Relaxed structures from a DFT study of these cases:
- an O vacancy with added 2 H near the interface of amorphous Al2O3 on amorphous InGaZnO4
- an O vacancy near the interface of amorphous Al2O3 on amorphous InGaZnO4

They can include metastable forms and reference structures, such as a clean host or a free molecule. Learned potentials proposed many of the starting structures, and made any amorphous part.

A periodic cell (Al52Ga20H2In20O157Zn20), relaxed in r2SCAN:
271
Lattice="11 0 0 0 11 0 0 0 25.6374" pbc="T T T"
O 7.489 9.345 0.236
O 0.214 9.915 0.229
Ga 8.372 3.68 0.273
In 2.644 4.027 0.51
Zn 6.864 0.129 0.671
Zn 3.535 0.582 0.682
H 6.597 6.479 0.716
H 5.268 8.22 0.717
In 9.343 9.031 1.039
O 9.013 5.262 1.089
In 10.97 6.131 1.148
In 3.554 7.634 1.075
O 1.392 7.737 1.119
O 5.9 3.285 1.224
Ga 5.773 5.234 1.234
O 3.939 5.522 1.234
O 9.153 2.629 1.615
Zn 0.062 2.881 1.64
O 0.436 0.935 1.747
O 3.106 2.262 1.654
O 3.269 9.898 1.66
Zn 1.401 9.703 1.837
O 0.995 4.484 2.164
O 5.799 0.296 2.362
O 9.632 7.501 2.54
O 8.776 10.562 2.456
Ga 5.821 2.123 2.6
Zn 8.459 5.773 2.938
Ga 10.34 0.297 3.071
O 6.395 5.551 3.051
O 4.33 7.711 3.095
Ga 2.853 2.034 3.453
Zn 8.877 2.874 3.504
O 0.365 9.719 3.51
In 4.265 9.896 3.513
O 1.057 6.717 3.701
O 7.19 2.074 3.832
O 4.611 2.684 3.916
Ga 1.34 4.877 3.98
Ga 10.72 7.965 3.978
Zn 5 4.697 4.132
In 7.391 10.913 4.147
O 2.909 0.387 4.216
Zn 2.885 7.126 4.248
O 9.349 4.552 4.272
O 1.612 3.009 4.351
In 6.051 7.344 4.364
O 10.1 1.45 4.486
O 6.02 9.405 4.49
O 3.196 5.191 4.591
Zn 1.583 10.179 5.026
O 7.936 6.913 5.099
O 2.952 8.831 5.131
Ga 5.697 2.392 5.547
O 8.767 10.057 5.51
O 6.185 4.183 5.628
Zn 0.112 2.948 5.658
O 10.666 8.117 5.781
O 0.839 4.905 5.901
O 6.58 0.871 5.954
In 8.296 4.99 6
O 5.039 6.802 6.154
In 2.769 4.054 6.415
In 9.765 0.549 6.503
O 4.112 2.324 6.601
In 8.695 8.243 6.653
O 0.827 10.746 6.732
Zn 0.298 6.531 6.752
In 3.856 8.282 6.949
O 9.7 2.638 7.022
Zn 2.721 0.914 7.083
O 1.473 2.52 7.176
O 4.136 10.384 7.317
Zn 5.654 5.378 7.41
O 9.44 6.29 7.43
O 1.743 7.676 7.62
In 6.345 10.809 7.686
O 7.446 4.452 7.842
O 7.037 8.807 7.829
Ga 0.803 9.287 7.892
O 3.983 4.504 8.054
O 8.423 0.416 8.163
In 8.071 2.557 8.524
O 6.057 1.88 8.639
Ga 4.383 2.702 8.564
O 10.101 9.03 8.607
In 0.238 3.04 8.803
O 3.303 1.16 9.112
Zn 8.571 5.511 9.062
O 4.18 8.319 9.062
Ga 3.857 10.214 9.225
O 5.908 6.108 9.286
O 1.933 9.754 9.349
O 10.93 1.101 9.521
Zn 2.241 7.6 9.594
O 9.446 3.795 9.663
In 6.29 8.138 9.671
O 5.673 10.394 9.828
O 1.688 3.887 10.011
In 9.332 10.941 10.023
Zn 1.627 0.512 10.106
Ga 9.979 7.899 10.132
O 8.311 7.065 10.239
Ga 4.673 5.271 10.339
O 4.53 3.402 10.392
O 0.476 6.916 10.38
Zn 6.084 1.28 10.552
O 8.037 1.523 10.592
O 3.185 6.394 10.769
Ga 2.87 2.995 11.199
O 9.752 9.366 11.298
In 1.197 5.317 11.599
O 2.171 1.384 11.692
In 9.186 2.849 11.728
O 3.389 9.351 11.806
O 5.426 5.916 12.019
Zn 7.52 6.276 11.97
Ga 4.221 7.497 11.967
O 5.899 8.47 11.956
O 5.202 1.217 12.236
O 10.959 3.664 12.264
O 8.115 4.534 12.394
Zn 5.012 10.318 12.361
O 2.829 4.221 12.543
O 10.106 1.045 12.732
Ga 0.925 1.258 13.022
Ga 9.799 8.942 13.102
O 8.309 7.746 13.217
Ga 2.294 9.117 13.303
Zn 4.35 4.884 13.426
O 0.549 8.278 13.404
O 3.256 7.356 13.5
O 0.587 5.612 13.639
Ga 5.928 2.03 13.675
O 7.783 2.177 13.75
Ga 6.698 8.436 13.761
O 1.533 10.746 13.889
O 5.872 3.834 14.021
Al 0.066 3.991 14.055
Al 7.751 4.055 14.052
O 6.259 10.19 14.051
O 0.975 2.493 14.334
Al 0.657 6.989 14.638
O 9.495 9.937 14.598
In 9.316 1.07 14.77
O 9.438 3.794 14.836
O 7.475 5.58 15.031
O 3.131 9.242 15.091
O 5.743 7.609 15.215
O 4.132 5.701 15.335
Al 3.653 7.514 15.313
O 5.322 1.448 15.365
O 10.22 7.243 15.611
Al 1.956 10.445 15.623
O 1.983 6.785 15.739
Al 6.193 10.931 15.654
O 3.078 3.404 15.815
Al 5.834 5.692 15.815
Al 8.657 6.493 16.036
Al 1.414 2.521 16.072
O 0.672 4.266 16.066
Al 2.456 5.053 16.069
Al 9.84 8.98 16.071
O 7.832 0.316 16.212
O 2.255 0.999 16.299
O 8.193 8.245 16.348
Al 4.606 2.767 16.392
O 0.486 9.67 16.356
O 10.539 1.872 16.475
Al 9.83 3.578 16.66
O 5.753 4.106 16.77
O 5.542 9.758 16.787
Al 6.519 8.221 16.918
O 8.082 2.816 17.237
O 8.941 5.151 17.188
O 3.97 7.669 17.288
O 6.656 6.392 17.361
Al 7.289 4.333 17.616
O 2.742 10.171 17.699
Al 7.908 1.158 17.762
O 2.528 5.211 17.841
Al 4.2 9.317 17.836
O 4.301 1.942 17.909
Al 2.643 1.058 18.128
O 1.55 2.582 18.053
Al 0.998 9.587 18.065
Al 2.737 6.875 18.321
O 10.33 3.517 18.495
O 10.186 9.094 18.526
O 6.493 0.555 18.645
Al 10.893 1.79 18.63
Al 1.179 4.303 18.648
O 1.379 7.953 18.555
O 9.328 0.815 18.749
O 6.751 8.51 18.7
O 0.878 0.202 18.828
O 0.141 5.742 18.916
Al 7.217 6.797 19.132
Al 9.471 5.044 19.217
O 7.476 4.748 19.33
O 8.954 6.835 19.32
Al 10.705 7.44 19.268
Al 5.117 1.536 19.451
O 4.556 9.364 19.626
Al 9.484 10.297 19.639
Al 6.395 9.976 19.784
O 3.342 0.913 19.875
O 3.462 6.735 19.932
O 1.941 4.229 20.342
O 5.947 6.405 20.327
O 0.463 1.919 20.439
O 5.944 2.848 20.451
O 8.002 10.185 20.506
Al 0.984 0.194 20.712
Al 4.844 7.783 20.704
Al 6.175 4.661 20.784
O 5.579 0.375 20.871
O 9.767 4.706 20.949
O 2.103 9.753 20.87
Al 3.772 10.517 20.932
O 0.105 7.484 20.998
Al 2.961 5.494 21.081
O 10.459 10.354 21.062
O 6.208 8.792 21.424
Al 1.319 2.998 21.47
Al 6.613 1.69 21.769
O 4.406 4.667 21.769
Al 0.055 5.779 21.81
Al 1.66 8.163 21.78
O 3.645 8.14 22.022
Al 7.587 9.624 22.14
O 8.239 2.396 22.225
O 1.812 6.283 22.156
O 7.175 4.921 22.292
Al 8.863 4.217 22.41
O 0.998 0.468 22.521
O 2.7 2.449 22.51
O 0.475 3.987 22.626
O 3.864 10.945 22.739
Al 4.151 3.344 22.935
Al 10.597 10.236 22.854
O 7.081 0.177 22.98
O 9.053 9.065 22.98
O 5.569 2.28 23.112
O 9.794 5.929 23.091
Al 2.458 0.84 23.31
O 0.744 8.855 23.263
Al 5.388 0.007 23.692
Al 4.165 8.083 23.669
Al 8.647 1.648 23.82
Al 6.62 5.726 23.793
Al 9.298 7.457 23.764
O 9.988 0.511 24.142
O 5.216 6.739 24.119
O 5.442 9.278 24.105
O 9.348 3.501 24.175
O 7.641 7.121 24.237
Al 0.129 3.903 24.319
O 4.112 3.512 24.692
O 2.813 8.187 24.749
O 6.772 4.363 24.919
O 2.133 0.508 24.967
Al 5.794 2.696 25.028
Al 1.025 8.433 25.011
Al 6.408 8.126 25.11
O 7.533 1.873 25.205
O 1.032 5.127 25.202
O 10.286 7.645 25.23
O 5.195 0.865 25.258
O 0.582 2.549 25.34
Al 0.417 0.735 25.489

A periodic cell (Al52Ga20H2In20O157Zn20), relaxed in r2SCAN:
271
Lattice="11 0 0 0 11 0 0 0 25.6374" pbc="T T T"
O 7.49 9.346 0.235
O 0.215 9.916 0.228
Ga 8.373 3.683 0.272
In 2.643 4.027 0.509
Zn 6.866 0.131 0.67
Zn 3.536 0.583 0.681
H 6.599 6.469 0.711
H 5.271 8.216 0.718
In 9.344 9.032 1.038
O 9.014 5.263 1.09
In 10.97 6.132 1.148
In 3.554 7.634 1.074
O 1.392 7.738 1.119
O 5.901 3.286 1.223
Ga 5.769 5.235 1.239
O 3.936 5.523 1.236
O 9.152 2.631 1.614
Zn 0.061 2.881 1.639
O 0.436 0.936 1.746
O 3.107 2.263 1.653
O 3.269 9.898 1.658
Zn 1.401 9.704 1.837
O 0.994 4.484 2.164
O 5.799 0.297 2.36
O 9.631 7.503 2.54
O 8.776 10.563 2.455
Ga 5.822 2.123 2.599
Zn 8.459 5.774 2.938
Ga 10.341 0.298 3.071
O 6.395 5.552 3.053
O 4.331 7.712 3.094
Ga 2.854 2.035 3.453
Zn 8.877 2.874 3.503
O 0.366 9.72 3.51
In 4.266 9.897 3.512
O 1.056 6.717 3.699
O 7.19 2.074 3.83
O 4.612 2.685 3.916
Ga 1.34 4.877 3.979
Ga 10.721 7.966 3.978
Zn 5 4.698 4.135
In 7.391 10.915 4.146
O 2.909 0.387 4.214
Zn 2.885 7.127 4.247
O 9.349 4.553 4.272
O 1.613 3.01 4.351
In 6.051 7.346 4.365
O 10.1 1.451 4.485
O 6.02 9.407 4.49
O 3.195 5.192 4.591
Zn 1.584 10.181 5.025
O 7.936 6.913 5.099
O 2.952 8.831 5.131
Ga 5.697 2.392 5.547
O 8.767 10.058 5.51
O 6.186 4.182 5.629
Zn 0.111 2.949 5.657
O 10.667 8.118 5.781
O 0.838 4.906 5.9
O 6.581 0.871 5.954
In 8.297 4.991 6
O 5.039 6.803 6.154
In 2.768 4.054 6.414
In 9.765 0.55 6.503
O 4.111 2.324 6.601
In 8.695 8.243 6.653
O 0.827 10.747 6.732
Zn 0.298 6.532 6.752
In 3.856 8.282 6.949
O 9.7 2.638 7.022
Zn 2.72 0.914 7.083
O 1.472 2.52 7.176
O 4.136 10.385 7.317
Zn 5.654 5.378 7.411
O 9.44 6.29 7.431
O 1.744 7.676 7.62
In 6.345 10.81 7.686
O 7.446 4.453 7.843
O 7.037 8.808 7.829
Ga 0.803 9.288 7.892
O 3.983 4.504 8.054
O 8.423 0.417 8.163
In 8.071 2.558 8.523
O 6.056 1.881 8.639
Ga 4.383 2.703 8.563
O 10.101 9.031 8.607
In 0.237 3.041 8.803
O 3.303 1.16 9.112
Zn 8.572 5.511 9.062
O 4.18 8.319 9.062
Ga 3.857 10.214 9.225
O 5.907 6.108 9.286
O 1.933 9.754 9.349
O 10.929 1.102 9.521
Zn 2.241 7.6 9.593
O 9.446 3.795 9.663
In 6.29 8.138 9.67
O 5.673 10.395 9.829
O 1.687 3.888 10.01
In 9.332 10.942 10.023
Zn 1.627 0.513 10.105
Ga 9.979 7.901 10.132
O 8.311 7.066 10.239
Ga 4.673 5.271 10.339
O 4.53 3.403 10.392
O 0.476 6.918 10.38
Zn 6.083 1.282 10.552
O 8.036 1.524 10.592
O 3.185 6.394 10.769
Ga 2.87 2.996 11.198
O 9.752 9.367 11.299
In 1.197 5.317 11.599
O 2.171 1.385 11.691
In 9.186 2.85 11.728
O 3.39 9.351 11.806
O 5.426 5.917 12.019
Zn 7.52 6.277 11.97
Ga 4.221 7.497 11.966
O 5.899 8.471 11.956
O 5.202 1.217 12.236
O 10.959 3.665 12.264
O 8.115 4.535 12.394
Zn 5.013 10.318 12.359
O 2.829 4.222 12.542
O 10.105 1.046 12.732
Ga 0.925 1.258 13.021
Ga 9.799 8.943 13.103
O 8.309 7.747 13.217
Ga 2.294 9.117 13.302
Zn 4.35 4.884 13.426
O 0.549 8.279 13.404
O 3.256 7.356 13.5
O 0.587 5.613 13.638
Ga 5.929 2.031 13.674
O 7.784 2.178 13.75
Ga 6.698 8.437 13.761
O 1.533 10.747 13.888
O 5.872 3.834 14.02
Al 0.067 3.991 14.055
Al 7.751 4.056 14.051
O 6.26 10.191 14.05
O 0.976 2.493 14.333
Al 0.657 6.99 14.638
O 9.496 9.937 14.6
In 9.316 1.07 14.77
O 9.438 3.795 14.836
O 7.475 5.58 15.03
O 3.131 9.243 15.091
O 5.743 7.61 15.214
O 4.132 5.702 15.334
Al 3.654 7.515 15.312
O 5.322 1.449 15.364
O 10.221 7.243 15.611
Al 1.957 10.446 15.622
O 1.984 6.786 15.739
Al 6.193 10.932 15.653
O 3.078 3.405 15.814
Al 5.834 5.692 15.814
Al 8.658 6.493 16.034
Al 1.414 2.522 16.071
O 0.672 4.267 16.065
Al 2.457 5.054 16.068
Al 9.841 8.981 16.073
O 7.832 0.317 16.211
O 2.256 0.999 16.298
O 8.193 8.245 16.348
Al 4.606 2.768 16.391
O 0.488 9.671 16.355
O 10.54 1.872 16.475
Al 9.83 3.578 16.659
O 5.753 4.106 16.769
O 5.542 9.758 16.786
Al 6.519 8.221 16.918
O 8.082 2.817 17.236
O 8.941 5.151 17.187
O 3.97 7.67 17.287
O 6.656 6.392 17.36
Al 7.29 4.334 17.615
O 2.743 10.172 17.699
Al 7.908 1.159 17.762
O 2.528 5.212 17.84
Al 4.201 9.317 17.835
O 4.301 1.943 17.908
Al 2.643 1.059 18.128
O 1.55 2.583 18.052
Al 0.999 9.588 18.064
Al 2.737 6.876 18.32
O 10.33 3.517 18.495
O 10.186 9.095 18.523
O 6.493 0.556 18.644
Al 10.893 1.791 18.63
Al 1.18 4.303 18.647
O 1.38 7.954 18.555
O 9.329 0.815 18.748
O 6.752 8.51 18.699
O 0.877 0.202 18.827
O 0.141 5.743 18.915
Al 7.217 6.798 19.131
Al 9.471 5.045 19.216
O 7.477 4.749 19.329
O 8.955 6.836 19.319
Al 10.705 7.441 19.267
Al 5.118 1.536 19.45
O 4.556 9.365 19.625
Al 9.484 10.297 19.637
Al 6.396 9.976 19.782
O 3.342 0.914 19.874
O 3.462 6.736 19.931
O 1.941 4.23 20.341
O 5.947 6.406 20.325
O 0.463 1.919 20.438
O 5.945 2.849 20.451
O 8.003 10.184 20.505
Al 0.985 0.195 20.71
Al 4.845 7.783 20.703
Al 6.175 4.662 20.783
O 5.58 0.376 20.87
O 9.768 4.707 20.948
O 2.103 9.753 20.869
Al 3.772 10.518 20.931
O 0.105 7.484 20.997
Al 2.962 5.495 21.08
O 10.459 10.354 21.061
O 6.209 8.792 21.423
Al 1.32 2.998 21.47
Al 6.614 1.69 21.769
O 4.406 4.668 21.768
Al 0.055 5.779 21.809
Al 1.66 8.164 21.779
O 3.645 8.14 22.021
Al 7.588 9.625 22.138
O 8.24 2.397 22.224
O 1.813 6.284 22.155
O 7.176 4.923 22.29
Al 8.863 4.218 22.409
O 0.998 0.469 22.52
O 2.701 2.45 22.509
O 0.476 3.988 22.625
O 3.864 10.945 22.738
Al 4.151 3.345 22.934
Al 10.598 10.237 22.853
O 7.081 0.176 22.978
O 9.053 9.065 22.979
O 5.569 2.28 23.111
O 9.795 5.93 23.09
Al 2.459 0.841 23.309
O 0.745 8.856 23.262
Al 5.388 0.007 23.691
Al 4.165 8.082 23.668
Al 8.649 1.65 23.82
Al 6.621 5.725 23.793
Al 9.298 7.458 23.763
O 9.989 0.512 24.141
O 5.217 6.739 24.118
O 5.441 9.278 24.105
O 9.349 3.501 24.174
O 7.641 7.121 24.238
Al 0.13 3.904 24.318
O 4.112 3.513 24.691
O 2.813 8.186 24.749
O 6.776 4.359 24.914
O 2.134 0.509 24.967
Al 5.795 2.697 25.026
Al 1.025 8.434 25.011
Al 6.409 8.127 25.108
O 7.533 1.871 25.205
O 1.032 5.128 25.202
O 10.286 7.646 25.229
O 5.195 0.866 25.256
O 0.584 2.55 25.339
Al 0.417 0.735 25.488

A periodic cell (Al52Ga20H2In20O157Zn20, charge +2), relaxed in r2SCAN:
271
Lattice="11 0 0 0 11 0 0 0 25.6374" pbc="T T T"
Ga 8.235 3.661 0.096
O 7.578 9.36 0.155
O 0.273 9.879 0.203
H 7.938 6.195 0.375
In 2.733 4.031 0.515
Zn 3.548 0.601 0.667
H 5.663 7.753 0.722
Zn 6.642 10.92 0.69
In 3.721 7.679 1.018
In 9.417 9.036 1.039
O 4.113 5.549 1.072
O 7.795 5.561 1.108
O 1.562 7.78 1.092
O 5.934 3.191 1.227
Ga 5.88 5.086 1.34
In 0.284 6.191 1.341
Zn 0.116 2.865 1.542
O 9.263 3.391 1.573
O 3.382 9.854 1.564
O 0.29 0.937 1.651
O 3.081 2.266 1.654
Zn 1.51 9.724 1.796
O 1.081 4.414 2.21
O 5.633 0.279 2.27
O 9.735 7.355 2.46
Ga 5.899 2.041 2.632
O 8.864 10.394 2.587
Ga 10.414 0.244 3.109
O 6.275 5.571 3.128
Zn 8.38 5.885 3.13
O 4.385 7.748 3.056
Zn 8.96 2.889 3.444
Ga 2.924 2.015 3.466
O 0.461 9.661 3.464
In 4.355 9.913 3.481
O 1.11 6.655 3.58
O 7.372 1.896 3.675
O 4.695 2.621 3.94
Ga 10.793 7.914 3.94
Ga 1.355 4.804 4.039
O 2.904 0.316 4.098
Zn 2.936 7.11 4.207
O 9.312 4.582 4.257
Zn 4.99 4.674 4.268
O 10.14 1.513 4.368
O 1.72 2.956 4.438
In 6.059 7.392 4.407
O 6.152 9.451 4.435
In 7.629 10.911 4.38
O 3.183 5.194 4.626
O 7.981 6.913 5.032
Zn 1.653 10.112 5.018
O 3.046 8.784 5.136
Ga 5.643 2.332 5.654
Zn 0.101 2.707 5.658
O 6.225 4.085 5.656
O 10.719 8.027 5.72
O 8.949 10.148 5.807
O 0.776 4.819 5.884
O 6.629 0.879 6.024
In 8.311 4.956 6.018
O 5.091 6.742 6.155
In 2.703 3.977 6.424
O 4.042 2.244 6.603
In 8.768 8.217 6.696
Zn 0.314 6.46 6.752
O 0.986 10.646 6.763
In 3.93 8.229 6.977
Zn 2.72 0.814 7.135
O 9.681 2.514 7.104
In 9.935 0.386 7.152
O 1.429 2.445 7.205
O 9.447 6.246 7.407
O 4.19 10.32 7.377
Zn 5.656 5.33 7.455
O 1.828 7.543 7.596
O 7.01 8.747 7.783
In 6.369 10.781 7.771
O 7.457 4.45 7.86
Ga 0.914 9.145 7.876
O 3.962 4.455 8.013
O 8.336 0.349 8.524
O 10.175 8.913 8.454
O 6.001 1.878 8.622
In 8.019 2.553 8.57
Ga 4.321 2.672 8.569
In 0.212 3.045 8.81
O 3.284 1.113 9.116
Zn 8.57 5.534 9.07
O 4.21 8.248 9.096
O 10.854 0.968 9.283
O 5.918 6.055 9.322
Ga 3.865 10.137 9.296
O 1.953 9.676 9.364
Zn 2.261 7.506 9.594
O 9.453 3.828 9.671
In 6.324 8.107 9.664
O 5.659 10.381 9.908
Zn 1.57 0.478 9.992
O 1.651 3.904 10.01
Ga 9.992 7.961 10.087
O 8.321 7.106 10.22
O 4.492 3.373 10.399
Ga 4.691 5.239 10.395
O 0.463 6.925 10.37
In 9.298 0.216 10.509
Zn 5.967 1.363 10.557
O 7.886 1.776 10.693
O 3.18 6.34 10.806
Ga 2.821 2.996 11.196
O 9.757 9.368 11.303
O 2.067 1.384 11.578
In 1.188 5.34 11.623
In 9.133 3.065 11.735
O 3.433 9.334 11.766
Zn 7.498 6.387 11.988
Ga 4.237 7.478 11.977
O 5.94 8.418 11.983
O 5.41 5.889 12.056
O 5.159 1.211 12.268
O 10.973 3.653 12.298
Zn 5.071 10.297 12.311
O 10.055 1.012 12.443
O 8.111 4.677 12.471
O 2.785 4.173 12.583
Ga 0.854 1.253 12.919
Ga 9.82 8.943 13.122
O 8.33 7.778 13.265
Ga 2.305 9.121 13.251
Zn 4.329 4.839 13.444
O 0.561 8.286 13.396
O 3.239 7.372 13.491
O 0.548 5.63 13.645
Ga 5.957 2.016 13.669
O 7.824 2.206 13.74
Ga 6.712 8.456 13.804
O 1.515 10.761 13.787
O 5.875 3.816 14.022
O 6.289 10.216 14.046
Al 0.049 4.003 14.096
Al 7.724 4.1 14.091
O 0.747 2.356 14.348
Al 0.65 7.012 14.644
O 9.536 10.006 14.595
In 9.326 1.117 14.788
O 9.407 3.823 14.865
O 7.448 5.615 15.06
O 3.114 9.275 15.061
O 5.721 7.635 15.227
O 4.119 5.715 15.316
Al 3.634 7.542 15.3
O 5.342 1.465 15.365
Al 1.925 10.486 15.52
O 10.224 7.296 15.627
O 3.057 3.395 15.749
O 1.978 6.794 15.738
Al 6.203 10.949 15.653
Al 5.808 5.742 15.832
O 0.679 4.255 15.99
Al 2.457 5.055 16.038
Al 8.661 6.534 16.022
Al 1.386 2.51 16.053
Al 9.84 9.036 16.112
O 7.84 0.345 16.217
O 2.245 1 16.269
O 8.173 8.284 16.319
O 0.508 9.716 16.318
Al 4.603 2.795 16.357
O 10.508 1.887 16.532
Al 9.792 3.596 16.677
O 5.729 4.145 16.766
O 5.545 9.784 16.787
Al 6.513 8.247 16.921
O 8.06 2.86 17.244
O 8.941 5.192 17.187
O 3.962 7.697 17.272
O 6.643 6.421 17.378
Al 7.27 4.389 17.601
O 2.761 10.222 17.744
Al 7.897 1.198 17.759
O 2.525 5.209 17.814
Al 4.198 9.342 17.824
O 4.297 1.984 17.884
O 1.548 2.591 18.034
Al 1.03 9.63 18.018
Al 2.658 1.084 18.105
Al 2.726 6.883 18.285
O 10.166 9.12 18.417
O 10.338 3.548 18.484
O 1.382 7.986 18.502
O 6.48 0.586 18.639
Al 10.877 1.806 18.605
Al 1.183 4.311 18.64
O 6.75 8.538 18.703
O 0.839 0.213 18.826
O 9.301 0.85 18.764
O 0.156 5.768 18.885
Al 7.231 6.832 19.128
Al 9.479 5.077 19.192
Al 10.719 7.471 19.198
O 7.484 4.789 19.319
O 8.97 6.873 19.306
Al 5.109 1.567 19.425
O 4.574 9.398 19.624
Al 9.492 10.302 19.585
Al 6.395 10.021 19.755
O 3.379 0.943 19.859
O 3.469 6.743 19.901
O 1.926 4.247 20.34
O 5.96 6.438 20.328
O 0.441 1.93 20.439
O 5.962 2.891 20.415
O 8.011 10.166 20.466
Al 0.941 0.207 20.703
Al 6.21 4.698 20.747
Al 4.85 7.807 20.668
O 2.082 9.788 20.842
O 5.629 0.412 20.893
O 9.798 4.71 20.912
O 0.15 7.531 20.917
Al 3.745 10.528 20.902
O 10.432 10.327 21.044
Al 2.977 5.499 21.058
Al 1.27 3.031 21.469
O 6.198 8.804 21.467
Al 6.645 1.768 21.69
Al 0.074 5.837 21.72
Al 1.676 8.176 21.725
O 4.418 4.662 21.771
O 3.636 8.197 21.963
O 1.828 6.303 22.122
Al 7.624 9.601 22.083
O 8.262 2.408 22.287
O 7.22 4.933 22.251
Al 8.935 4.267 22.419
O 0.96 0.437 22.529
O 2.663 2.439 22.469
O 0.439 4.015 22.643
O 3.834 10.943 22.711
Al 10.603 10.185 22.83
Al 4.13 3.302 22.885
O 7.175 0.164 22.994
O 9.83 6.051 22.96
O 9.03 9.019 22.996
O 5.542 2.182 23.066
Al 2.427 0.843 23.291
O 0.748 8.808 23.254
Al 5.386 0.119 23.592
Al 4.211 8.197 23.582
Al 8.466 1.329 23.727
Al 6.611 5.722 23.709
Al 9.368 7.453 23.802
O 5.339 6.891 23.956
O 9.937 0.415 24.124
O 5.453 9.391 24.138
O 9.319 3.911 24.235
Al 0.112 3.97 24.343
O 7.741 6.985 24.422
O 4.064 3.407 24.65
O 2.906 8.198 24.716
O 6.565 4.38 24.858
O 2.131 0.527 24.959
Al 5.746 2.668 25.017
Al 6.492 8.191 24.956
Al 1.104 8.415 24.99
O 7.565 1.936 25.144
O 5.217 0.869 25.222
O 0.484 2.52 25.243
O 1.069 5.121 25.295
O 10.351 7.565 25.296
Al 0.384 0.712 25.419
